Relaxed point defects in FeP4 (P21/c)

Each is one defect in a periodic cell, named by the atoms that it adds and removes. Nearby atoms may have rearranged, and its site needn't be the most stable one. Unless it was free, the lattice is the bulk crystal's, which may come from another functional.

One interstitial He atom (Fe6HeP24), relaxed in r2SCAN with the lattice free:
31
Lattice="-1.4036 0.0099 6.8801 -0.0125 13.6644 0.0171 -4.6319 -13.6602 -0.0196" pbc="T T T"
P -2.355 -3.045 0.138
P -3.021 -7.588 0.468
Fe -0.834 9.14 0.807
P -0.536 3.78 0.929
P -3.25 1.495 1.01
P -3.654 -1.549 1.338
He -1.275 -1.659 1.401
P -4.07 -6.093 1.704
P -1.27 0.787 1.727
P -1.657 5.302 2.093
P -2.097 8.298 2.425
P -4.755 -3.098 2.525
Fe -4.511 -11.313 2.604
P -2.347 -0.701 2.999
P -3.017 3.858 3.224
Fe -5.333 -6.819 3.416
P -2.999 -3.837 3.643
P -3.751 0.806 3.935
Fe -1.536 11.369 4.268
P -3.934 -8.278 4.429
P -1.239 3.101 4.372
P -4.383 -5.288 4.76
P -4.794 -0.705 5.16
P -1.968 6.117 5.152
P -2.359 1.575 5.54
P -2.808 -1.452 5.833
P -5.522 -3.753 5.907
Fe -5.21 -9.12 6.041
P -3.023 7.604 6.391
P -3.72 3.03 6.665
Fe -6.029 -13.623 6.851
